Relaxed surfaces of GeS (Pnma)

Miller indices refer to the conventional cell with roughly a = 10.5 Å, b = 3.7 Å, c = 4.3 Å. A slab's termination, or an adsorbate's site, needn't be the most stable one. Unless it was free, the lattice is the bulk crystal's, which may come from another functional.

A (011) slab (24 Ge and 24 S atoms), relaxed in r2SCAN+rVV10 with the first 16 atoms held:
48
Lattice="5.6421 0 0 0 10.5298 0 0 0 29.2131" pbc="T T F"
S 3.085 1.574 12.528
S 0.264 3.691 12.528
Ge 0.663 1.285 12.871
Ge 3.484 3.98 12.871
Ge 1.457 6.55 13.553
Ge 4.278 9.244 13.553
S 4.677 6.839 13.896
S 1.856 8.956 13.896
S 0.688 1.574 15.317
S 3.509 3.691 15.317
Ge 3.908 1.285 15.66
Ge 1.087 3.98 15.66
Ge 4.702 6.55 16.342
Ge 1.881 9.244 16.342
S 2.28 6.839 16.685
S 5.101 8.956 16.685
S 2.048 1.528 6.843
S 4.869 3.737 6.843
Ge 5.37 1.397 7.284
Ge 2.549 3.868 7.284
Ge 0.049 5.664 8.112
Ge 2.87 10.13 8.112
S 3.689 6.689 8.447
S 0.868 9.106 8.447
S 5.383 1.686 9.73
S 2.562 3.579 9.73
Ge 3.084 1.312 10.171
Ge 0.263 3.953 10.171
Ge 3.776 6.566 10.764
Ge 0.955 9.229 10.764
S 1.389 6.839 11.157
S 4.21 8.955 11.157
S 3.976 1.574 18.056
S 1.155 3.691 18.056
Ge 1.589 1.301 18.449
Ge 4.41 3.964 18.449
Ge 2.281 6.577 19.042
Ge 5.102 9.218 19.042
S 5.624 6.951 19.483
S 2.803 8.844 19.483
S 1.675 1.424 20.766
S 4.497 3.841 20.766
Ge 5.316 0.399 21.101
Ge 2.495 4.866 21.101
Ge 5.637 6.661 21.929
Ge 2.816 9.133 21.929
S 3.317 6.793 22.37
S 0.496 9.002 22.37
